Relaxed surfaces of Zr4Os2AlTa5 (Amm2)

Miller indices refer to the conventional cell with roughly a = 8.4 Å, b = 5.6 Å, c = 9.7 Å. A slab's termination, or an adsorbate's site, needn't be the most stable one. Unless it was free, the lattice is the bulk crystal's, which may come from another functional.

A (001) slab (3 Al, 6 Os, 15 Ta and 12 Zr atoms), relaxed in r2SCAN with the first 12 atoms held:
36
Lattice="5.547 0 0 0 8.4841 0 0 0 28.0235" pbc="T T F"
Ta 2.774 4.242 12.345
Zr 0 2.64 12.368
Zr 0 5.844 12.368
Ta 1.385 0 13.234
Ta 4.162 0 13.234
Os 2.774 2.124 13.989
Os 2.774 6.361 13.989
Ta 1.374 4.242 14.792
Ta 4.173 4.242 14.792
Zr 0 1.594 15.575
Zr 0 6.89 15.575
Al 2.774 0 15.678
Ta 0 4.242 7.541
Zr 2.774 2.7 7.708
Zr 2.774 5.784 7.708
Ta 1.433 0 8.41
Ta 4.114 0 8.41
Os 0 2.127 9.09
Os 0 6.357 9.09
Ta 1.399 4.242 9.97
Ta 4.148 4.242 9.97
Zr 2.774 1.581 10.713
Zr 2.774 6.903 10.713
Al 0 0 10.803
Zr 2.774 2.673 17.206
Ta 0 4.242 17.206
Zr 2.774 5.811 17.206
Ta 1.383 0 18.077
Ta 4.164 0 18.077
Os 0 2.143 18.872
Os 0 6.341 18.872
Ta 1.445 4.242 19.618
Ta 4.102 4.242 19.618
Zr 2.774 1.54 20.271
Zr 2.774 6.944 20.271
Al 0 0 20.508

A (011) slab (3 Al, 6 Os, 15 Ta and 12 Zr atoms), relaxed in r2SCAN with the first 12 atoms held:
36
Lattice="5.5828 0 0 0 8.4841 0 0 0 27.861" pbc="T T F"
Zr 0.007 1.594 12.314
Zr 0.007 6.89 12.314
Ta 2.726 0 12.354
Ta 1.369 4.242 13.118
Ta 4.188 4.242 13.117
Os 2.761 2.124 13.933
Os 2.761 6.361 13.933
Al 1.295 0 14.773
Ta 4.106 0 14.763
Zr 5.545 2.64 15.535
Ta 2.759 4.242 15.547
Zr 5.545 5.844 15.535
Ta 5.533 0 7.593
Zr 2.824 1.503 7.74
Zr 2.824 6.981 7.74
Ta 1.455 4.242 8.324
Ta 4.128 4.242 8.309
Os 5.573 2.129 9.058
Os 5.573 6.355 9.058
Ta 1.378 0 9.931
Al 4.139 0 9.984
Zr 2.784 2.652 10.695
Ta 5.575 4.242 10.695
Zr 2.784 5.832 10.695
Zr 2.729 1.592 17.134
Zr 2.729 6.892 17.134
Ta 5.532 0 17.17
Ta 1.379 4.242 17.925
Ta 4.141 4.242 17.924
Os 5.528 2.131 18.801
Os 5.528 6.353 18.801
Al 3.964 0 19.467
Ta 1.251 0 19.553
Zr 2.822 2.671 20.14
Zr 2.822 5.813 20.14
Ta 0.012 4.242 20.351

A (100) slab (2 Al, 4 Os, 10 Ta and 8 Zr atoms), relaxed in r2SCAN with the first 12 atoms held:
24
Lattice="5.547 0 0 -2.7735 4.8452 0 0 0 30.3736" pbc="T T F"
Ta 0 1.65 11.742
Ta -1.374 4.048 11.742
Ta 1.374 4.048 11.742
Zr 2.774 1.627 13.344
Os 0 0.006 13.861
Zr 0 3.266 14.39
Ta 1.388 0.761 15.984
Ta 4.159 0.761 15.984
Al 2.774 3.162 15.984
Zr 0 3.266 17.579
Os 0 0.006 18.108
Zr 2.774 1.627 18.624
Al 2.774 3.156 7.529
Ta 1.407 0.738 7.615
Ta 4.14 0.738 7.615
Zr 0 3.235 8.995
Os 0 0.027 9.581
Zr 2.774 1.633 10.117
Ta 0 1.656 20.23
Ta -1.374 4.046 20.232
Ta 1.374 4.046 20.232
Zr 2.774 1.626 21.734
Os 0 0.037 22.211
Zr 0 3.256 22.69

A (102) slab (6 Al, 12 Os, 30 Ta and 24 Zr atoms), relaxed in r2SCAN with the first 28 atoms held:
72
Lattice="5.547 0 0 0 19.5402 0 0 0 27.6459" pbc="T T F"
Al 2.774 1.568 11.707
Zr 0 8.284 11.731
Al 0 11.338 11.707
Zr 2.774 18.054 11.731
Zr 0 3.004 12.408
Zr 2.774 12.774 12.408
Ta 1.374 5.691 13.042
Ta 4.173 5.691 13.042
Ta 1.399 15.461 13.042
Ta 4.148 15.461 13.042
Os 2.774 7.929 13.395
Os 0 17.699 13.395
Ta 1.388 0.377 13.792
Ta 4.159 0.377 13.792
Ta 1.385 10.147 13.792
Ta 4.162 10.147 13.792
Zr 2.774 3.099 14.35
Zr 0 12.869 14.35
Zr 0 7.602 15.034
Zr 2.774 17.372 15.034
Ta 0 4.502 15.124
Ta 2.774 14.272 15.124
Os 0 1.847 15.501
Os 2.774 11.617 15.501
Zr 2.774 5.881 15.939
Al 2.774 8.935 15.915
Zr 0 15.652 15.939
Al 0 18.705 15.915
Al 0 4.194 7.686
Zr 0 0.846 7.809
Zr 2.774 5.316 8.382
Zr 0 15.119 8.446
Ta 1.364 8.043 8.861
Ta 4.183 8.043 8.861
Ta 1.365 17.88 8.861
Ta 4.182 17.88 8.861
Os 2.774 0.466 9.257
Os 0 10.155 9.408
Ta 1.377 2.737 9.547
Ta 4.17 2.737 9.547
Ta 1.361 12.523 9.611
Ta 4.186 12.523 9.611
Zr 2.774 15.253 10.138
Zr 0 5.522 10.2
Zr 2.774 9.984 10.787
Zr 0 0.221 10.886
Ta 2.774 6.927 10.911
Ta 0 16.701 10.916
Os 2.774 4.227 11.272
Os 0 13.97 11.281
Zr 0 10.398 16.646
Zr 2.774 0.599 16.673
Ta 1.405 3.312 17.253
Ta 4.142 3.312 17.253
Ta 1.371 13.104 17.325
Ta 4.176 13.104 17.325
Os 0 5.589 17.574
Os 2.774 15.375 17.559
Ta 1.406 7.762 17.959
Ta 4.141 7.762 17.959
Ta 1.364 17.53 17.975
Ta 4.183 17.53 17.975
Zr 0 0.822 18.474
Zr 2.774 10.551 18.47
Zr 0 15.135 19.057
Zr 2.774 5.298 19.187
Ta 2.774 2.204 19.321
Os 0 9.433 19.26
Ta 0 11.882 19.339
Os 2.774 19.232 19.278
Zr 0 3.663 19.927
Al 0 6.604 20.078

A (213) slab (5 Al, 10 Os, 25 Ta and 20 Zr atoms), relaxed in r2SCAN with the first 18 atoms held:
60
Lattice="9.6284 0 0 0.0414 10.1561 0 0 0 26.6122" pbc="T T F"
Zr 8.05 3.745 11.24
Zr 6.478 8.841 11.227
Ta 3.225 5.086 12.117
Ta 1.624 10.133 12.164
Zr 6.437 1.349 12.98
Zr 8.05 6.422 13.001
Os 9.631 1.777 13.292
Ta 0.83 4.327 13.27
Ta 5.643 4.312 13.293
Os 4.838 6.851 13.289
Ta 4.018 9.367 13.328
Al 8.823 9.356 13.344
Zr 3.215 2.211 13.572
Zr 1.643 7.307 13.559
Ta 8.018 3.552 14.449
Ta 6.417 8.599 14.495
Zr 3.215 4.887 15.333
Zr 1.643 9.971 15.312
Ta 1.657 3.098 7.635
Zr 6.533 4.374 8.478
Zr 7.996 9.419 8.467
Ta 5.498 7.433 8.629
Ta 3.963 2.246 8.708
Al 8.951 2.291 8.749
Ta 0.862 7.482 8.652
Os 0.19 4.784 8.752
Zr 1.691 0.24 8.939
Os 5.049 9.822 8.868
Zr 3.228 5.165 9.032
Ta 8.028 6.609 9.698
Ta 6.474 1.516 9.843
Zr 1.672 2.829 10.663
Zr 3.258 7.979 10.67
Os 4.836 3.288 10.938
Ta 5.661 5.894 10.886
Os 9.656 8.354 10.909
Al 3.997 0.745 11.042
Ta 8.841 0.74 11.003
Ta 0.851 5.845 10.96
Ta 0.811 2.758 15.633
Ta 5.645 2.784 15.6
Os 0.029 5.342 15.62
Ta 8.796 7.817 15.611
Os 4.808 0.237 15.655
Al 3.995 7.821 15.683
Zr 8.024 0.716 15.879
Zr 6.405 5.792 15.9
Ta 3.196 2.036 16.812
Ta 1.61 7.154 16.882
Zr 8.038 3.308 17.585
Zr 6.433 8.53 17.553
Os 4.668 3.98 17.656
Os 9.522 8.957 17.778
Ta 5.708 1.235 17.935
Ta 0.739 1.294 17.929
Al 8.723 6.313 17.952
Ta 4.023 6.357 17.98
Zr 1.602 4.337 18.057
Zr 3.255 9.341 18.1
Ta 8.037 0.495 18.947

A (010) slab (4 Al, 8 Os, 20 Ta and 16 Zr atoms), relaxed in r2SCAN:
48
Lattice="8.4841 0 0 0 9.6903 0 0 0 26.1188" pbc="T T F"
Ta 4.242 5.608 7.616
Ta 0 4.106 7.685
Ta 4.242 3.185 8.839
Os 2.128 4.846 8.934
Os 6.356 4.846 8.934
Zr 2.69 7.868 9.026
Zr 5.794 7.868 9.026
Zr 1.505 1.754 9.058
Zr 6.979 1.754 9.058
Al 0 6.517 9.052
Ta 4.242 0.807 10.166
Ta 0 8.953 10.24
Ta 0 4.065 10.369
Ta 4.242 5.613 10.381
Os 2.126 -0.001 11.578
Os 6.358 -0.001 11.578
Zr 2.659 3.225 11.646
Zr 5.825 3.225 11.646
Al 0 1.696 11.699
Zr 1.609 6.453 11.735
Zr 6.875 6.453 11.735
Ta 4.242 8.032 11.675
Ta 4.242 0.798 12.982
Ta 0 8.921 12.984
Ta 0 4.076 13.135
Ta 4.242 5.644 13.137
Zr 1.609 1.608 14.384
Zr 6.875 1.608 14.384
Ta 4.242 3.187 14.443
Al 0 6.541 14.42
Os 2.126 4.844 14.541
Os 6.358 4.844 14.541
Zr 2.659 8.07 14.473
Zr 5.825 8.07 14.473
Ta 4.242 0.768 15.738
Ta 0 8.911 15.749
Ta 0 4.108 15.879
Ta 4.242 5.653 15.953
Al 0 1.672 17.067
Zr 2.69 3.023 17.093
Zr 5.794 3.023 17.093
Zr 1.505 6.599 17.06
Zr 6.979 6.599 17.06
Os 2.128 0.001 17.185
Os 6.356 0.001 17.185
Ta 4.242 8.03 17.279
Ta 0 8.951 18.433
Ta 4.242 0.763 18.503

A (013) slab (4 Al, 8 Os, 20 Ta and 16 Zr atoms), relaxed in r2SCAN with the first 20 atoms held:
48
Lattice="8.4841 0 0 0 9.6284 0 0 0 26.2544" pbc="T T F"
Zr 2.64 1.62 11.707
Zr 5.844 1.62 11.707
Os 2.124 4.832 11.712
Os 6.361 4.832 11.712
Ta 4.242 6.445 11.702
Zr 1.594 8.026 11.686
Zr 6.89 8.026 11.686
Ta 0 3.253 11.758
Ta 4.242 4.027 13.11
Ta 4.242 8.84 13.083
Ta 0 0.858 13.153
Al 0 5.682 13.172
Os 2.124 0.038 14.503
Os 6.361 0.038 14.503
Ta 4.242 1.652 14.493
Zr 1.594 3.233 14.478
Zr 6.89 3.233 14.478
Zr 2.64 6.454 14.498
Zr 5.844 6.454 14.498
Ta 0 8.087 14.55
Ta 4.242 8.929 7.617
Ta 0 0.817 7.718
Ta 4.242 1.68 8.833
Os 2.125 0.024 8.956
Os 6.359 0.024 8.956
Ta 0 8.037 8.963
Zr 1.508 3.058 9.078
Zr 6.976 3.058 9.078
Zr 2.71 6.546 9.051
Zr 5.774 6.546 9.051
Ta 4.242 4 10.265
Ta 0 5.656 10.324
Al 0 0.798 10.422
Ta 4.242 8.871 10.372
Ta 4.242 4.066 15.808
Ta 0 5.622 15.866
Al 0 0.909 16.011
Ta 4.242 8.864 15.964
Zr 2.716 1.777 17.121
Zr 5.768 1.777 17.121
Zr 1.54 7.974 17.146
Zr 6.945 7.974 17.146
Os 2.116 4.862 17.26
Os 6.368 4.862 17.26
Ta 4.242 6.474 17.28
Ta 0 3.326 17.368
Ta 4.242 4.019 18.554
Al 0 5.862 18.571
